Relaxed structures from a DFT study of an O vacancy near the interface of GeO2 on Ge(001)

They can include metastable forms and reference structures, such as a clean host or a free molecule. Learned potentials proposed many of the starting structures, and made any amorphous part.

A periodic cell (Ge248H12O125, charge -1, net moment 1 μB), relaxed in HSE06:
385
Lattice="11.3532 11.3532 0 -11.3532 11.3532 0 0.4811 -0.3806 28.5721" pbc="T T T"
O -3.188 13.372 0.006
O 8.129 13.391 0.006
H -7.047 9.284 0.078
H 4.305 9.319 0.084
O 5.003 16.184 0.147
O -6.39 16.278 0.104
O -5.502 11.848 0.543
O 5.771 11.932 0.585
Ge -9.53 12.982 0.747
O -8.237 14.255 0.703
O -2.765 8.225 0.819
O 3.147 14.186 0.864
O -2.835 19.573 0.854
H -0.233 5.42 1.075
H -0.215 16.806 1.054
Ge 2.009 7.416 1.325
Ge -4.157 12.705 1.331
Ge 7.187 12.715 1.34
Ge 2.023 18.815 1.316
Ge -1.591 9.465 1.351
Ge -7.131 15.386 1.446
Ge -1.669 20.821 1.375
Ge 3.835 9.167 1.516
Ge -7.54 9.258 1.515
Ge 1.96 13.009 1.468
Ge 4.261 15.391 1.542
Ge -1.155 4.318 1.618
Ge -1.183 15.732 1.555
Ge -3.916 7.125 1.674
Ge -3.949 18.445 1.696
Ge -8.519 11.314 2.541
Ge 0.264 2.602 2.645
Ge 0.173 8.372 2.696
Ge -2.764 11.186 2.674
Ge 3.03 11.174 2.738
Ge 8.567 11.204 2.71
Ge 0.162 19.749 2.672
Ge 2.905 5.599 2.764
Ge -5.653 8.388 2.838
Ge -5.519 14.122 2.795
Ge 0.157 14.105 2.769
Ge 2.917 17.005 2.764
Ge 5.696 8.348 2.891
Ge 5.891 14.14 2.855
Ge -2.639 5.586 3.033
Ge -2.651 16.928 3.053
Ge -1.285 1.299 4.079
Ge 1.477 4.137 4.15
Ge -9.845 9.914 4.107
Ge -6.974 12.572 4.075
Ge -1.299 12.61 4.098
Ge -4.198 9.861 4.178
Ge 1.497 9.869 4.168
Ge 7.148 9.858 4.196
Ge 4.471 12.605 4.179
Ge 1.529 15.555 4.2
Ge -4.118 4.17 4.336
Ge 4.353 6.887 4.284
Ge -1.169 7.023 4.291
Ge -4.152 15.482 4.295
Ge 4.382 18.284 4.272
Ge -1.17 18.391 4.272
Ge -8.365 14.073 5.502
Ge 2.998 14.081 5.543
Ge -2.662 2.681 5.608
Ge 2.933 8.409 5.597
Ge -2.705 8.457 5.574
Ge -5.566 11.275 5.618
Ge 0.089 11.252 5.607
Ge -2.68 14.032 5.598
Ge -2.705 19.805 5.582
Ge 2.923 19.795 5.559
Ge 0.077 22.603 5.574
Ge 0.188 5.551 5.678
Ge 5.824 11.249 5.689
Ge -5.569 16.881 5.708
Ge 0.175 16.936 5.693
Ge 5.784 16.909 5.711
Ge -9.811 12.68 6.945
Ge -1.272 4.13 7.036
Ge -4.106 7.023 7.014
Ge -6.98 9.825 7
Ge -1.317 9.843 7.048
Ge 4.372 9.81 7.031
Ge 10.046 9.85 7.04
Ge -4.111 12.648 7.038
Ge 1.549 12.685 6.972
Ge -1.28 15.483 7.024
Ge -4.109 18.362 7.006
Ge 1.573 6.987 7.075
Ge 7.267 12.664 7.067
Ge -6.996 15.437 7.051
Ge 4.373 15.462 7.067
Ge 1.59 18.365 7.066
Ge 0.164 2.719 8.438
Ge -2.703 5.579 8.414
Ge -5.538 8.423 8.435
Ge 0.117 8.405 8.449
Ge 5.823 8.406 8.447
Ge -8.403 11.263 8.385
Ge 2.952 11.259 8.406
Ge 0.156 14.081 8.442
Ge -2.705 16.93 8.414
Ge 0.119 19.764 8.444
Ge 2.988 5.553 8.481
Ge 8.659 11.248 8.501
Ge -2.709 11.253 8.491
Ge -5.533 14.063 8.454
Ge 5.823 14.068 8.467
Ge 2.982 16.919 8.483
Ge -4.114 4.179 9.84
Ge -9.787 9.835 9.822
Ge 1.559 9.832 9.83
Ge -6.984 12.649 9.835
Ge 4.372 12.654 9.846
Ge -4.117 15.525 9.833
Ge -1.245 1.317 9.884
Ge 1.557 4.132 9.89
Ge -6.925 6.989 9.873
Ge -1.303 6.978 9.863
Ge 4.426 6.978 9.877
Ge -4.138 9.826 9.893
Ge 7.221 9.824 9.895
Ge -1.254 12.669 9.878
Ge 1.556 15.491 9.892
Ge -1.297 18.331 9.857
Ge -2.672 2.788 11.246
Ge -2.673 14.142 11.244
Ge 0.18 -0.131 11.277
Ge 3.002 2.714 11.303
Ge 5.829 5.547 11.296
Ge 0.123 5.564 11.279
Ge -8.356 8.437 11.254
Ge -2.71 8.394 11.302
Ge 2.998 8.436 11.254
Ge 8.648 8.39 11.3
Ge -5.599 11.242 11.278
Ge 0.172 11.225 11.277
Ge 5.759 11.241 11.28
Ge 2.996 14.07 11.308
Ge 0.124 16.921 11.282
Ge 5.826 16.907 11.297
Ge 1.576 7.002 12.628
Ge -4.167 12.743 12.567
Ge 7.188 12.744 12.573
Ge 1.579 18.356 12.634
Ge 1.614 1.251 12.713
Ge 4.41 4.145 12.734
Ge -1.268 4.16 12.739
Ge -4.136 6.971 12.724
Ge 7.22 6.969 12.72
Ge -1.237 9.803 12.685
Ge 10.121 9.8 12.683
Ge 1.608 12.604 12.716
Ge -1.268 15.514 12.737
Ge 4.407 15.503 12.735
Ge -6.991 9.835 12.759
Ge 4.362 9.838 12.758
Ge -2.742 11.32 13.886
Ge 8.616 11.316 13.884
Ge 0.208 2.686 14.077
Ge 2.953 5.604 14.084
Ge -5.588 8.373 14.144
Ge 0.224 8.379 14.118
Ge 5.766 8.372 14.136
Ge 0.206 14.044 14.08
Ge -5.51 14.067 14.139
Ge 5.837 14.071 14.142
Ge 2.955 16.957 14.095
Ge 0.225 19.731 14.123
Ge -2.696 5.6 14.155
Ge -2.694 16.952 14.154
Ge -8.374 11.236 14.271
Ge 2.977 11.236 14.273
Ge -4.059 9.867 15.311
Ge 7.291 9.867 15.305
Ge -1.304 12.613 15.362
Ge 10.055 12.606 15.363
Ge 1.61 4.123 15.488
Ge -1.193 6.97 15.544
Ge 1.607 15.476 15.499
Ge -1.195 18.322 15.547
Ge -4.109 4.163 15.56
Ge 4.262 7.031 15.607
Ge -6.843 12.614 15.64
Ge 4.5 12.624 15.646
Ge -4.107 15.515 15.557
Ge 4.266 18.382 15.62
Ge 1.544 9.77 15.713
Ge 1.544 21.128 15.715
Ge -2.193 8.955 16.556
Ge 9.15 8.951 16.556
Ge -0.467 10.781 16.705
Ge 10.88 10.771 16.715
Ge -2.414 2.884 16.774
Ge -2.417 14.242 16.783
Ge 3.33 3.036 16.898
Ge -0.02 5.274 16.877
Ge 5.63 5.463 16.865
Ge -5.336 11.135 16.905
Ge 6.013 11.141 16.894
Ge 3.323 14.396 16.925
Ge -0.024 16.629 16.884
Ge 5.637 16.815 16.885
O -1.272 4.105 17.297
Ge 2.947 8.398 17.274
O -1.278 15.464 17.311
Ge 2.945 19.757 17.274
O 4.489 4.25 17.494
O 4.486 15.61 17.507
H -4.444 11.99 17.806
H 6.908 11.991 17.796
H 0.572 5.644 18.217
O -4.95 6.4 18.189
O 6.385 6.425 18.159
O -2.915 8.805 18.176
O 8.423 8.808 18.175
H 0.57 17.003 18.223
O -0.506 11.51 18.335
O -2.883 13.523 18.336
O 8.483 13.507 18.325
O 2.569 2.429 18.376
Ge -6.647 9.713 18.396
Ge 4.699 9.73 18.387
O 10.837 11.478 18.353
O 2.56 13.821 18.415
O 2.111 7.405 18.56
O 2.086 18.79 18.564
O -7.382 11.051 19.29
O 3.982 11.072 19.288
O -0.652 7.479 19.357
O -0.669 18.844 19.36
O -5.833 8.706 19.616
O 5.53 8.736 19.603
O 1.137 9.701 19.618
O 6.783 15.239 19.578
O -4.562 15.29 19.574
Ge -4.963 7.201 19.743
Ge 6.366 7.214 19.718
Ge -2.122 8.398 19.667
Ge -2.151 19.744 19.669
O 1.111 21.066 19.734
Ge 0.988 7.975 19.787
Ge -3.072 14.386 19.829
Ge 8.29 14.364 19.821
Ge 0.968 19.333 19.804
Ge -0.214 10.778 19.879
Ge 11.087 10.775 19.916
Ge 2.642 2.942 20.036
Ge 2.67 14.313 20.081
O -1.684 4.001 20.179
O -1.666 15.335 20.202
O 3.878 4.142 20.258
O 3.907 15.516 20.298
O 1.149 3.733 20.415
O -3.369 7.479 20.444
O 7.962 7.451 20.43
O 9.717 9.842 20.505
O -1.586 9.854 20.481
O 1.177 15.089 20.506
Ge 5.561 15.744 20.738
Ge -5.828 15.771 20.697
O -5.653 6.116 20.942
O 5.626 6.142 20.894
Ge -7.351 11.578 20.934
Ge 4.047 11.577 20.94
O 0.301 12.027 20.94
O 0.169 0.706 20.969
O -8.438 12.925 21.074
O 2.984 12.941 21.101
O -3.31 13.279 21.151
O 8.104 13.256 21.15
Ge -0.344 3.897 21.285
O 5.679 12.041 21.34
Ge -0.347 15.202 21.333
O -5.731 12.058 21.357
O 1.28 7.606 21.465
O 1.269 18.868 21.456
O -7.798 10.235 21.943
O 3.584 10.237 21.94
O -0.37 5.43 22.058
Ge 6.654 13.247 22.123
Ge -4.768 13.294 22.11
O 5.95 14.849 22.187
O -5.469 14.892 22.161
O -0.399 16.699 22.182
O -0.631 13.995 22.548
Ge -0.061 1.106 22.648
O -0.589 2.759 22.57
O -5.629 8.383 22.596
O 5.738 8.384 22.601
Ge 0.052 12.398 22.625
Ge 0.494 6.734 22.774
Ge 0.476 18.049 22.791
Ge -6.855 9.492 23.195
Ge 4.508 9.494 23.211
O -1.009 11.192 23.238
O 10.11 11.389 23.291
O -0.846 7.522 23.622
O 1.468 12.401 23.636
O -0.842 18.892 23.618
O 1.357 0.998 23.652
O -3.594 6.399 23.693
O -4.357 12.93 23.743
O 7.093 12.853 23.744
O 3.46 14.356 23.702
O 1.795 6.273 23.845
Ge -5.171 7.165 23.794
Ge 6.177 7.179 23.816
O -3.588 17.784 23.751
O -7.822 14.083 23.855
O 1.782 17.627 23.871
O 4.74 6.153 24.021
O 4.731 17.509 24.022
O 5.174 10.814 24.131
H 3.967 3.503 24.222
O -8.032 8.642 24.175
O 3.323 8.634 24.159
O -6.22 10.809 24.157
H 4.014 14.992 24.163
O -3.317 10.392 24.438
Ge -2.053 6.668 24.593
Ge 3.245 6.943 24.581
Ge -4.675 11.463 24.613
Ge 2.165 13.659 24.623
Ge -2.056 18.104 24.635
Ge 3.237 18.292 24.587
Ge 2.114 2.179 24.703
O 8.071 10.382 24.745
Ge 6.685 11.449 24.684
Ge -1.724 11.053 24.828
O 0.946 14.87 24.892
O 1.042 3.518 24.962
Ge 9.671 11.115 24.964
O -1.251 5.189 25.061
O -5.194 8.239 25.18
O 6.12 8.271 25.186
O -1.293 16.633 25.183
H -1.759 12.369 25.581
O -0.532 21.3 25.561
O -0.957 9.765 25.69
H 9.628 12.369 25.811
Ge -0.098 4.287 26.021
O -2.547 7.523 26.038
Ge -0.105 15.659 26.02
O -2.532 19.099 26.007
O 2.838 12.94 26.06
Ge -8.368 10.923 26.224
O -8.816 12.664 26.163
O 3.105 6.672 26.298
O -4.732 11.955 26.28
O 6.451 12.032 26.31
O 3.077 18.098 26.31
O 1.644 10.323 26.418
Ge -4.167 7.948 26.549
Ge 7.173 8.057 26.546
O -0.968 3.016 26.849
O -0.976 14.372 26.826
O 0.558 7.782 26.895
Ge 0.205 9.478 26.926
O 0.443 19.069 26.963
Ge 0.202 20.79 27.042
Ge 2.671 11.549 27.082
O 0.84 5.141 27.227
O 6.514 6.609 27.235
O 0.905 16.444 27.214
O -4.927 6.563 27.262
O -9.578 10.15 27.27
O -6.994 10.706 27.332
O 4.203 10.775 27.415
Ge 1.762 6.63 27.453
O -4.283 9.395 27.503
O 6.908 9.47 27.53
Ge -5.275 10.855 27.517
Ge 1.739 17.982 27.474
Ge 5.937 10.947 27.566
O -3.241 4.323 27.7
O -3.267 15.658 27.708
Ge -1.999 14.569 28.247
Ge -1.986 3.231 28.281
O 10.605 9.889 28.431
Ge -4.407 16.774 28.445
Ge -4.403 5.395 28.462
O -0.446 9.894 28.492
O 1.811 12.005 28.524

A periodic cell (Ge248H12O125, charge -2), relaxed in HSE06:
385
Lattice="11.3532 11.3532 0 -11.3532 11.3532 0 0.4811 -0.3806 28.5721" pbc="T T T"
O -3.161 13.391 0.004
O 8.132 13.396 0.025
H -7.048 9.255 0.056
H 4.325 9.31 0.09
O -6.369 16.306 0.095
O 4.991 16.204 0.156
Ge -9.433 12.978 0.526
O -5.463 11.853 0.567
O 5.789 11.934 0.6
O -8.184 14.277 0.643
O -2.771 8.235 0.824
O 3.151 14.189 0.871
O -2.848 19.563 0.891
H -0.241 5.421 1.087
H -0.198 16.821 1.078
Ge 2.018 7.402 1.326
Ge -1.591 9.471 1.343
Ge -4.129 12.716 1.326
Ge 2.024 18.819 1.299
Ge 7.2 12.717 1.359
Ge -7.1 15.396 1.427
Ge -1.691 20.828 1.385
Ge 3.839 9.158 1.517
Ge -7.545 9.259 1.492
Ge 1.964 13.01 1.472
Ge 4.26 15.4 1.549
Ge -1.153 4.308 1.629
Ge -1.171 15.743 1.56
Ge -3.921 7.129 1.672
Ge -3.956 18.434 1.722
Ge -8.532 11.327 2.481
Ge 0.286 2.547 2.576
Ge 0.176 8.37 2.684
Ge -2.752 11.193 2.677
Ge 3.036 11.171 2.737
Ge 8.567 11.206 2.737
Ge 0.164 19.76 2.656
Ge 2.906 5.58 2.761
Ge -5.658 8.396 2.825
Ge -5.504 14.123 2.789
Ge 0.162 14.109 2.773
Ge 2.912 17.015 2.762
Ge 5.689 8.341 2.907
Ge 5.893 14.147 2.858
Ge -2.642 5.587 3.027
Ge -2.645 16.922 3.067
Ge -6.983 12.569 4.045
Ge -1.279 1.319 4.074
Ge 1.457 4.106 4.116
Ge -9.837 9.93 4.082
Ge -1.292 12.612 4.103
Ge -4.2 9.865 4.169
Ge 1.498 9.867 4.163
Ge 7.14 9.857 4.207
Ge 4.473 12.609 4.179
Ge 1.533 15.561 4.202
Ge -4.118 4.177 4.34
Ge 4.345 6.875 4.288
Ge -1.171 7.025 4.284
Ge -4.151 15.48 4.302
Ge 4.381 18.294 4.268
Ge -1.163 18.402 4.266
Ge -8.367 14.072 5.483
Ge 2.998 14.084 5.545
Ge 2.918 19.806 5.548
Ge 2.929 8.404 5.597
Ge -2.705 8.461 5.567
Ge -5.571 11.283 5.603
Ge 0.095 11.252 5.608
Ge -2.678 14.031 5.603
Ge 8.688 14.035 5.608
Ge -2.703 19.806 5.583
Ge 0.078 22.608 5.561
Ge 0.192 5.542 5.657
Ge 5.818 11.251 5.695
Ge -5.568 16.88 5.713
Ge 0.175 16.943 5.692
Ge 5.78 16.917 5.709
Ge -9.808 12.681 6.935
Ge -1.272 4.134 7.028
Ge -4.105 7.028 7.011
Ge -6.979 9.83 6.99
Ge -1.317 9.843 7.045
Ge 4.367 9.808 7.031
Ge 10.051 9.856 7.034
Ge -4.114 12.646 7.035
Ge 1.551 12.686 6.974
Ge -7.001 15.432 7.043
Ge -1.279 15.487 7.024
Ge -4.109 18.364 7.007
Ge 1.567 6.979 7.068
Ge 7.264 12.668 7.068
Ge 4.374 15.467 7.067
Ge 1.592 18.373 7.062
Ge 0.166 2.721 8.429
Ge -2.702 5.581 8.409
Ge -5.539 8.428 8.43
Ge 0.116 8.402 8.445
Ge 5.822 8.407 8.446
Ge -8.403 11.265 8.379
Ge 2.951 11.258 8.409
Ge -5.535 14.063 8.45
Ge 0.155 14.084 8.442
Ge -2.706 16.931 8.414
Ge 0.119 19.767 8.442
Ge 2.987 5.551 8.476
Ge -2.711 11.253 8.489
Ge 8.66 11.25 8.497
Ge 5.821 14.07 8.468
Ge 2.981 16.923 8.482
Ge -4.113 4.181 9.837
Ge -9.786 9.838 9.819
Ge 1.558 9.829 9.829
Ge -6.985 12.649 9.833
Ge 4.371 12.655 9.848
Ge -4.12 15.524 9.83
Ge -1.243 1.32 9.879
Ge 1.556 4.132 9.887
Ge -6.924 6.992 9.871
Ge -1.304 6.978 9.862
Ge 4.425 6.977 9.874
Ge -4.139 9.827 9.892
Ge 7.222 9.826 9.893
Ge -1.256 12.671 9.877
Ge 1.556 15.494 9.891
Ge -1.297 18.333 9.856
Ge -2.67 2.789 11.243
Ge -2.675 14.144 11.244
Ge 0.18 -0.129 11.274
Ge 3.001 2.715 11.301
Ge 5.828 5.548 11.295
Ge 0.124 5.565 11.278
Ge -8.357 8.44 11.252
Ge -2.711 8.395 11.3
Ge 2.997 8.435 11.254
Ge 8.647 8.392 11.3
Ge -5.599 11.243 11.277
Ge 0.172 11.226 11.275
Ge 5.76 11.242 11.281
Ge 2.995 14.07 11.308
Ge 0.122 16.923 11.282
Ge 5.827 16.908 11.294
Ge 1.577 7.001 12.631
Ge -4.169 12.744 12.568
Ge 7.19 12.745 12.572
Ge 1.578 18.358 12.633
Ge 1.614 1.252 12.713
Ge 4.408 4.146 12.733
Ge -1.267 4.161 12.739
Ge -4.136 6.971 12.722
Ge 7.218 6.97 12.72
Ge -1.237 9.803 12.682
Ge 10.121 9.802 12.681
Ge 1.607 12.605 12.716
Ge -1.27 15.516 12.737
Ge 4.408 15.504 12.733
Ge -6.991 9.838 12.758
Ge 4.363 9.837 12.759
Ge -2.741 11.319 13.882
Ge 8.618 11.317 13.885
Ge 0.21 2.687 14.078
Ge 2.955 5.604 14.088
Ge -5.589 8.373 14.14
Ge 0.224 8.381 14.119
Ge 5.765 8.373 14.141
Ge 0.205 14.044 14.08
Ge -5.515 14.068 14.14
Ge 5.838 14.07 14.14
Ge 2.954 16.958 14.091
Ge 0.223 19.734 14.123
Ge -2.696 5.6 14.155
Ge -2.695 16.954 14.155
Ge -8.375 11.238 14.273
Ge 2.977 11.236 14.273
Ge -4.058 9.866 15.305
Ge 7.294 9.868 15.308
Ge -1.304 12.61 15.361
Ge 10.059 12.605 15.365
Ge 1.612 4.121 15.493
Ge -1.193 6.971 15.543
Ge 1.608 15.477 15.496
Ge -1.195 18.325 15.548
Ge 4.262 7.03 15.615
Ge -6.845 12.616 15.645
Ge 4.503 12.621 15.646
Ge -4.111 15.516 15.555
Ge 7.243 15.516 15.558
Ge 4.265 18.383 15.616
Ge 1.544 9.771 15.717
Ge 1.542 21.13 15.717
Ge -2.196 8.954 16.555
Ge 9.153 8.955 16.562
Ge -0.471 10.779 16.709
Ge 10.883 10.775 16.726
Ge -2.414 2.885 16.77
Ge -2.423 14.238 16.776
Ge 3.328 3.036 16.914
Ge -0.019 5.277 16.877
Ge 5.632 5.461 16.874
Ge -5.335 11.132 16.898
Ge 6.014 11.138 16.899
Ge 3.323 14.394 16.922
Ge -0.025 16.628 16.883
Ge 5.634 16.815 16.88
O -1.275 4.112 17.289
Ge 2.945 8.4 17.282
O -1.28 15.46 17.294
Ge 2.945 19.758 17.272
O 4.489 4.252 17.5
O 4.483 15.61 17.504
H -4.442 11.985 17.799
H 6.909 11.991 17.798
H 0.57 5.649 18.218
O -4.954 6.407 18.177
O 6.393 6.415 18.168
O -2.921 8.808 18.173
O 8.425 8.811 18.18
H 0.563 16.994 18.226
O -0.516 11.504 18.34
O -2.891 13.515 18.325
O 8.489 13.507 18.32
O 2.561 2.447 18.393
Ge -6.649 9.718 18.39
Ge 4.706 9.719 18.395
O 10.838 11.483 18.362
O 2.557 13.81 18.406
O 2.102 7.421 18.573
O 2.087 18.785 18.555
O -7.372 11.073 19.264
O 3.986 11.058 19.296
O -0.663 18.846 19.349
O -0.656 7.491 19.352
O -5.833 8.71 19.606
O 5.531 8.718 19.608
O 6.795 15.242 19.567
O -4.557 15.276 19.584
Ge -4.974 7.2 19.738
Ge 6.375 7.199 19.732
Ge -2.134 8.396 19.666
O 1.124 9.715 19.654
Ge -2.142 19.745 19.672
O 1.116 21.066 19.711
Ge 0.978 7.986 19.802
Ge -3.067 14.372 19.825
Ge 8.301 14.366 19.817
Ge 0.974 19.334 19.799
Ge -0.238 10.784 19.893
Ge 11.1 10.78 19.928
Ge 2.651 2.943 20.061
Ge 2.663 14.295 20.076
O -1.672 4.003 20.169
O -1.653 15.32 20.167
O 3.897 4.136 20.277
O 3.915 15.479 20.291
O 1.161 3.734 20.447
O 7.974 7.449 20.433
O -3.376 7.465 20.434
O 9.728 9.84 20.509
O -1.609 9.852 20.486
O 1.182 15.093 20.493
Ge 5.567 15.732 20.725
Ge -5.81 15.751 20.728
O -5.674 6.105 20.917
O 5.65 6.125 20.914
Ge -7.326 11.578 20.921
Ge 4.042 11.571 20.947
O 0.19 0.7 20.983
O 0.241 12.049 20.951
O -8.416 12.919 21.082
O 2.949 12.912 21.089
O 8.101 13.247 21.134
O -3.272 13.271 21.154
Ge -0.347 3.89 21.299
O -5.7 12.083 21.29
O 5.669 12.058 21.334
Ge -0.346 15.218 21.313
O 1.28 18.874 21.449
O 1.264 7.602 21.476
O -7.76 10.201 21.878
O 3.594 10.235 21.954
O -0.374 5.422 22.077
Ge 6.661 13.247 22.122
Ge -4.733 13.265 22.116
O -0.421 16.738 22.115
O -5.429 14.869 22.183
O 5.963 14.853 22.181
O -0.652 2.737 22.549
O -5.616 8.326 22.565
O 5.752 8.387 22.605
Ge 0.002 12.421 22.638
O -0.613 14.045 22.563
Ge -0.038 1.113 22.668
Ge 0.482 6.731 22.792
Ge 0.482 18.047 22.777
Ge -6.848 9.449 23.151
Ge 4.527 9.497 23.224
O -1.105 11.26 23.247
O 10.145 11.377 23.307
O 1.392 1.056 23.633
O -0.862 7.522 23.625
O -0.827 18.897 23.611
O -3.599 6.381 23.71
O 1.418 12.375 23.652
O -4.298 12.872 23.734
O 7.107 12.856 23.739
O 3.462 14.285 23.686
Ge -5.188 7.125 23.786
Ge 6.192 7.185 23.825
O 1.772 17.553 23.845
O -3.574 17.79 23.753
O 1.792 6.294 23.859
O 4.754 6.165 24.035
O -8.061 8.543 24.013
O -6.156 10.781 24.03
O -7.834 14.111 23.981
O 4.732 17.438 24.013
O 5.201 10.821 24.131
H 3.986 14.968 24.113
O 3.342 8.64 24.172
H 4.052 3.374 24.489
O -3.305 10.344 24.536
Ge 3.232 18.241 24.545
Ge -2.076 6.695 24.617
Ge 3.253 6.945 24.587
Ge -4.67 11.423 24.628
Ge 2.157 13.624 24.622
Ge -2.036 18.11 24.632
Ge 6.714 11.453 24.689
Ge 2.087 2.179 24.807
O 8.097 10.389 24.757
O 0.965 3.528 24.905
Ge -1.72 11.039 24.873
O 0.978 14.867 24.909
Ge 9.709 11.114 24.984
O -1.28 5.234 25.131
O -5.263 8.212 25.16
O 6.145 8.286 25.189
O -1.268 16.631 25.153
O -0.835 9.753 25.617
O -0.52 21.296 25.6
H -1.747 12.321 25.68
H 9.645 12.382 25.81
Ge -0.107 4.287 26.024
O -2.591 7.603 26.024
O 2.83 12.889 26.049
Ge -0.087 15.669 26.015
O -2.51 19.093 26.01
Ge -8.426 10.849 26.128
O 3.106 6.687 26.306
O -4.798 11.949 26.275
O 6.469 12.043 26.312
O -8.974 12.699 26.285
O 3.062 18.1 26.274
Ge -4.228 7.983 26.536
Ge 7.202 8.074 26.547
O 1.72 10.224 26.493
O -0.96 14.383 26.822
O -0.984 3.025 26.861
Ge 0.224 9.444 26.936
O 0.525 7.739 26.951
O 0.443 19.107 27.002
Ge 2.692 11.519 27.102
Ge 0.222 20.845 27.11
O 0.874 5.103 27.23
O -4.934 6.563 27.246
O 6.536 6.632 27.243
O 0.9 16.468 27.214
O -9.626 10.239 27.449
O 4.237 10.784 27.442
Ge 1.766 6.604 27.463
O -4.396 9.416 27.491
O 6.935 9.481 27.536
O -7.101 10.89 27.497
Ge -5.39 10.897 27.546
Ge 1.739 18.012 27.457
Ge 5.97 10.96 27.574
O -3.262 4.317 27.709
O -3.241 15.681 27.705
Ge -1.978 14.587 28.244
Ge -1.994 3.242 28.293
O 10.485 9.883 28.425
Ge -4.383 16.793 28.445
Ge -4.412 5.41 28.455
O -0.484 9.902 28.466
O 1.817 12.005 28.527
